Relaxed structures from a DFT study of cyclo[C(CH3)CH2CH2CH2CH2CH2] adsorbed on Mo(110)

They can include metastable forms and reference structures, such as a clean host or a free molecule. Learned potentials proposed many of the starting structures, and made any amorphous part.

A slab (C7H13Mo64), relaxed in rev-vdW-DF2 with the first 32 atoms held:
84
Lattice="10.9074 0 0 -3.6358 10.2836 0 0 0 25" pbc="T T F"
Mo 0 0 6
Mo 2.727 0 6
Mo 5.454 0 6
Mo 8.181 0 6
Mo -0.909 2.571 6
Mo 1.818 2.571 6
Mo 4.545 2.571 6
Mo 7.272 2.571 6
Mo -1.818 5.142 6
Mo 0.909 5.142 6
Mo 3.636 5.142 6
Mo 6.363 5.142 6
Mo -2.727 7.713 6
Mo 0 7.713 6
Mo 2.727 7.713 6
Mo 5.454 7.713 6
Mo 0.909 1.285 8.226
Mo 3.636 1.285 8.226
Mo 6.363 1.285 8.226
Mo 9.089 1.285 8.226
Mo 0 3.856 8.226
Mo 2.727 3.856 8.226
Mo 5.454 3.856 8.226
Mo 8.181 3.856 8.226
Mo -0.909 6.427 8.226
Mo 1.818 6.427 8.226
Mo 4.545 6.427 8.226
Mo 7.272 6.427 8.226
Mo -1.818 8.998 8.226
Mo 0.909 8.998 8.226
Mo 3.636 8.998 8.226
Mo 6.363 8.998 8.226
Mo -0.001 0 10.469
Mo 2.727 0.001 10.456
Mo 5.454 0 10.457
Mo -0.909 2.574 10.466
Mo 1.82 2.568 10.462
Mo 4.54 2.572 10.459
Mo 7.271 2.571 10.457
Mo -1.818 5.141 10.457
Mo 0.918 5.141 10.47
Mo 6.359 5.146 10.459
Mo 3.616 5.155 10.482
Mo -2.728 7.712 10.456
Mo 0.016 7.701 10.464
Mo 2.731 7.704 10.471
Mo 5.457 7.712 10.463
Mo 4.541 10.282 10.466
Mo 0.904 1.267 12.605
Mo 3.638 1.272 12.587
Mo 6.358 1.293 12.613
Mo 9.089 1.285 12.607
Mo -0.037 3.831 12.576
Mo 2.722 3.832 12.636
Mo 5.498 3.824 12.574
Mo 8.171 3.858 12.613
Mo -0.928 6.413 12.572
Mo 4.566 6.438 12.637
Mo 7.285 6.428 12.587
Mo -1.819 8.998 12.596
Mo 0.916 9.02 12.572
Mo 3.647 9.039 12.577
Mo 6.378 9.008 12.606
Mo 1.843 6.407 12.772
H 0.904 7.069 14.382
H 3.305 3.634 14.615
H 4.933 5.921 14.612
C 2.735 5.765 14.845
H 1.581 3.942 15.128
H 4.081 7.451 15.128
C 2.617 4.299 15.247
C 4.082 6.356 15.247
C 1.562 6.601 15.262
H 0.789 6.043 15.81
H 1.837 7.513 15.811
H 5.222 3.991 16.197
C 3.11 3.965 16.668
C 4.561 5.997 16.667
H 3.057 2.875 16.818
H 5.575 6.402 16.815
C 4.524 4.49 16.897
H 2.418 4.427 17.396
H 3.901 6.503 17.396
H 4.868 4.245 17.914

A slab (C7H13Mo64), relaxed in rev-vdW-DF2 with the first 32 atoms held:
84
Lattice="10.9074 0 0 -3.6358 10.2836 0 0 0 25" pbc="T T F"
Mo 0 0 6
Mo 2.727 0 6
Mo 5.454 0 6
Mo 8.181 0 6
Mo -0.909 2.571 6
Mo 1.818 2.571 6
Mo 4.545 2.571 6
Mo 7.272 2.571 6
Mo -1.818 5.142 6
Mo 0.909 5.142 6
Mo 3.636 5.142 6
Mo 6.363 5.142 6
Mo -2.727 7.713 6
Mo 0 7.713 6
Mo 2.727 7.713 6
Mo 5.454 7.713 6
Mo 0.909 1.285 8.226
Mo 3.636 1.285 8.226
Mo 6.363 1.285 8.226
Mo 9.089 1.285 8.226
Mo 0 3.856 8.226
Mo 2.727 3.856 8.226
Mo 5.454 3.856 8.226
Mo 8.181 3.856 8.226
Mo -0.909 6.427 8.226
Mo 1.818 6.427 8.226
Mo 4.545 6.427 8.226
Mo 7.272 6.427 8.226
Mo -1.818 8.998 8.226
Mo 0.909 8.998 8.226
Mo 3.636 8.998 8.226
Mo 6.363 8.998 8.226
Mo -0.001 0.001 10.457
Mo 2.727 0.004 10.466
Mo 8.176 0.002 10.459
Mo 1.818 2.571 10.457
Mo 4.554 2.57 10.47
Mo 7.252 2.585 10.482
Mo 9.995 2.575 10.459
Mo -1.815 5.141 10.462
Mo 0.908 5.142 10.455
Mo 3.652 5.131 10.464
Mo 6.367 5.134 10.47
Mo -0.001 7.713 10.469
Mo 2.727 7.714 10.456
Mo 5.454 7.713 10.457
Mo 8.177 7.712 10.467
Mo 1.82 10.281 10.462
Mo 0.9 1.287 12.613
Mo 3.6 1.26 12.576
Mo 6.359 1.262 12.636
Mo 9.134 1.254 12.574
Mo 2.708 3.843 12.571
Mo 0.013 3.858 12.587
Mo 8.203 3.868 12.635
Mo -0.893 6.438 12.605
Mo 1.817 6.428 12.596
Mo 4.552 6.451 12.572
Mo 7.283 6.47 12.577
Mo -1.818 8.998 12.607
Mo 0.904 8.98 12.606
Mo 3.639 8.986 12.587
Mo 6.358 9.007 12.614
Mo 5.479 3.839 12.769
H 4.537 4.508 14.372
H 6.951 1.08 14.616
H 8.568 3.372 14.615
C 6.37 3.207 14.842
H 5.223 1.38 15.126
H 7.708 4.9 15.123
C 6.258 1.742 15.247
C 7.713 3.804 15.246
C 5.192 4.039 15.255
H 4.417 3.478 15.799
H 5.46 4.952 15.806
H 8.863 1.449 16.209
C 6.749 1.412 16.669
C 8.188 3.453 16.669
H 6.703 0.322 16.82
H 9.2 3.863 16.819
C 8.158 1.947 16.903
H 6.051 1.87 17.395
H 7.523 3.958 17.393
H 8.498 1.707 17.923

A slab (C7H13Mo64), relaxed in rev-vdW-DF2 with the first 32 atoms held:
84
Lattice="10.9074 0 0 -3.6358 10.2836 0 0 0 25" pbc="T T F"
Mo 0 0 6
Mo 2.727 0 6
Mo 5.454 0 6
Mo 8.181 0 6
Mo -0.909 2.571 6
Mo 1.818 2.571 6
Mo 4.545 2.571 6
Mo 7.272 2.571 6
Mo -1.818 5.142 6
Mo 0.909 5.142 6
Mo 3.636 5.142 6
Mo 6.363 5.142 6
Mo -2.727 7.713 6
Mo 0 7.713 6
Mo 2.727 7.713 6
Mo 5.454 7.713 6
Mo 0.909 1.285 8.226
Mo 3.636 1.285 8.226
Mo 6.363 1.285 8.226
Mo 9.089 1.285 8.226
Mo 0 3.856 8.226
Mo 2.727 3.856 8.226
Mo 5.454 3.856 8.226
Mo 8.181 3.856 8.226
Mo -0.909 6.427 8.226
Mo 1.818 6.427 8.226
Mo 4.545 6.427 8.226
Mo 7.272 6.427 8.226
Mo -1.818 8.998 8.226
Mo 0.909 8.998 8.226
Mo 3.636 8.998 8.226
Mo 6.363 8.998 8.226
Mo 5.444 0.001 10.47
Mo 8.181 0 10.457
Mo -0.908 2.571 10.457
Mo 1.823 2.569 10.459
Mo 4.543 2.574 10.462
Mo 7.272 2.567 10.466
Mo -1.815 5.143 10.466
Mo 0.909 5.141 10.457
Mo 3.636 5.141 10.456
Mo 6.364 5.141 10.469
Mo -0.004 7.721 10.47
Mo 2.71 7.724 10.464
Mo 5.455 7.713 10.456
Mo 8.178 7.714 10.462
Mo -3.632 10.28 10.459
Mo -0.889 10.27 10.482
Mo 0.864 1.317 12.574
Mo 3.64 1.31 12.636
Mo 6.398 1.31 12.577
Mo 9.099 1.284 12.613
Mo 0.005 3.848 12.613
Mo 2.724 3.87 12.587
Mo 5.458 3.875 12.605
Mo 8.18 3.857 12.607
Mo -0.921 6.385 12.577
Mo 1.811 6.404 12.572
Mo 4.546 6.427 12.596
Mo 7.256 6.417 12.605
Mo -1.839 8.986 12.637
Mo 3.654 9.012 12.572
Mo 6.349 8.996 12.587
Mo 0.883 9.016 12.771
H 1.823 8.352 14.381
H 3.05 1.494 14.615
H -2.213 9.491 14.614
C -0.014 9.648 14.845
H 4.775 1.188 15.127
H -1.359 7.961 15.127
C 3.739 0.83 15.248
C -1.36 9.056 15.247
C 1.16 8.813 15.261
H 0.886 7.897 15.805
H 1.931 9.371 15.815
H 1.134 1.135 16.2
C 3.246 1.163 16.669
C -1.838 9.413 16.668
H 3.298 2.253 16.819
H -2.851 9.007 16.816
C 1.834 0.636 16.899
H 3.94 0.702 17.396
H -1.176 8.908 17.396
H 1.49 0.88 17.916

A slab (C7H13Mo64), relaxed in rev-vdW-DF2 with the first 32 atoms held:
84
Lattice="10.9074 0 0 -3.6358 10.2836 0 0 0 25" pbc="T T F"
Mo 0 0 6
Mo 2.727 0 6
Mo 5.454 0 6
Mo 8.181 0 6
Mo -0.909 2.571 6
Mo 1.818 2.571 6
Mo 4.545 2.571 6
Mo 7.272 2.571 6
Mo -1.818 5.142 6
Mo 0.909 5.142 6
Mo 3.636 5.142 6
Mo 6.363 5.142 6
Mo -2.727 7.713 6
Mo 0 7.713 6
Mo 2.727 7.713 6
Mo 5.454 7.713 6
Mo 0.909 1.285 8.226
Mo 3.636 1.285 8.226
Mo 6.363 1.285 8.226
Mo 9.089 1.285 8.226
Mo 0 3.856 8.226
Mo 2.727 3.856 8.226
Mo 5.454 3.856 8.226
Mo 8.181 3.856 8.226
Mo -0.909 6.427 8.226
Mo 1.818 6.427 8.226
Mo 4.545 6.427 8.226
Mo 7.272 6.427 8.226
Mo -1.818 8.998 8.226
Mo 0.909 8.998 8.226
Mo 3.636 8.998 8.226
Mo 6.363 8.998 8.226
Mo 5.436 0.004 10.48
Mo 8.177 0.003 10.456
Mo 10.904 0 10.454
Mo -0.908 2.573 10.454
Mo 1.832 2.563 10.46
Mo 4.55 2.566 10.468
Mo 7.279 2.568 10.462
Mo -1.818 5.143 10.47
Mo 0.908 5.143 10.456
Mo 3.634 5.142 10.455
Mo 6.359 5.138 10.468
Mo 0.003 7.711 10.467
Mo 2.716 7.716 10.466
Mo 5.452 7.711 10.456
Mo 8.178 7.715 10.465
Mo -0.892 10.281 10.477
Mo 0.868 1.276 12.568
Mo 6.418 1.307 12.62
Mo 9.108 1.286 12.598
Mo 0.002 3.861 12.6
Mo 2.735 3.863 12.569
Mo 5.451 3.89 12.581
Mo 8.203 3.869 12.605
Mo -0.905 6.415 12.607
Mo 1.816 6.421 12.581
Mo 4.543 6.428 12.613
Mo 7.265 6.421 12.609
Mo -1.864 8.96 12.569
Mo 3.679 8.97 12.572
Mo 6.35 8.994 12.61
Mo 3.635 1.23 12.727
Mo 0.908 9.003 12.705
H 2.86 1.945 14.398
H 6.071 1.911 14.527
H 1.421 8.492 14.686
C 4.45 0.382 14.801
H 6.592 0.286 15.174
C 5.781 1.032 15.201
C 3.215 1.154 15.207
H 2.353 0.475 15.296
C 0.79 9.226 15.296
H -0.223 8.812 15.391
H 4.754 3.496 15.771
H 1.301 9.133 16.274
C 3.297 2.046 16.462
H 2.453 2.756 16.454
C 5.768 1.752 16.56
C 4.631 2.767 16.598
H 6.746 2.233 16.718
H 3.152 1.388 17.339
H 5.636 1.008 17.368
H 4.652 3.348 17.533

A slab (C7H13Mo64), relaxed in rev-vdW-DF2 with the first 32 atoms held:
84
Lattice="10.9074 0 0 -3.6358 10.2836 0 0 0 25" pbc="T T F"
Mo 0 0 6
Mo 2.727 0 6
Mo 5.454 0 6
Mo 8.181 0 6
Mo -0.909 2.571 6
Mo 1.818 2.571 6
Mo 4.545 2.571 6
Mo 7.272 2.571 6
Mo -1.818 5.142 6
Mo 0.909 5.142 6
Mo 3.636 5.142 6
Mo 6.363 5.142 6
Mo -2.727 7.713 6
Mo 0 7.713 6
Mo 2.727 7.713 6
Mo 5.454 7.713 6
Mo 0.909 1.285 8.226
Mo 3.636 1.285 8.226
Mo 6.363 1.285 8.226
Mo 9.089 1.285 8.226
Mo 0 3.856 8.226
Mo 2.727 3.856 8.226
Mo 5.454 3.856 8.226
Mo 8.181 3.856 8.226
Mo -0.909 6.427 8.226
Mo 1.818 6.427 8.226
Mo 4.545 6.427 8.226
Mo 7.272 6.427 8.226
Mo -1.818 8.998 8.226
Mo 0.909 8.998 8.226
Mo 3.636 8.998 8.226
Mo 6.363 8.998 8.226
Mo 1.818 2.568 10.45
Mo 2.723 0.004 10.466
Mo 8.181 0 10.458
Mo -0.908 2.568 10.464
Mo 4.545 2.571 10.467
Mo 7.272 2.569 10.471
Mo 3.632 5.14 10.453
Mo 6.36 5.143 10.46
Mo 9.086 5.137 10.458
Mo 0.892 5.151 10.471
Mo -2.708 7.711 10.484
Mo -0.012 7.714 10.473
Mo 2.726 7.713 10.456
Mo 5.452 7.71 10.451
Mo -3.626 10.28 10.462
Mo 1.822 10.282 10.465
Mo 0.92 1.256 12.603
Mo 3.611 1.315 12.585
Mo 6.374 1.297 12.603
Mo 9.094 1.287 12.604
Mo 0.004 3.834 12.559
Mo 5.45 3.849 12.6
Mo 8.182 3.848 12.601
Mo 2.726 3.855 12.604
Mo 1.863 6.414 12.575
Mo 4.53 6.43 12.593
Mo 7.252 6.41 12.591
Mo 0.952 9.005 12.583
Mo 3.659 8.999 12.608
Mo 6.329 9.012 12.581
Mo -1.848 8.955 12.663
Mo -0.928 6.493 12.774
H -0.446 5.556 14.393
H 7.078 6.519 14.778
H 0.872 8.829 14.766
C -1.094 7.757 14.856
C -0.428 6.424 15.203
H -2.991 8.789 15.223
H -0.552 9.887 15.162
C -0.131 8.878 15.277
H 8.241 4.655 15.412
H 0.654 6.558 15.37
C -2.409 7.943 15.64
C 7.608 6.712 15.751
C 8.357 5.439 16.187
H 0.147 8.758 16.347
C -1.06 5.695 16.396
H 6.77 6.938 16.429
H -0.527 4.746 16.569
H -2.139 8.266 16.668
H 7.919 5.023 17.106
H -0.897 6.32 17.292
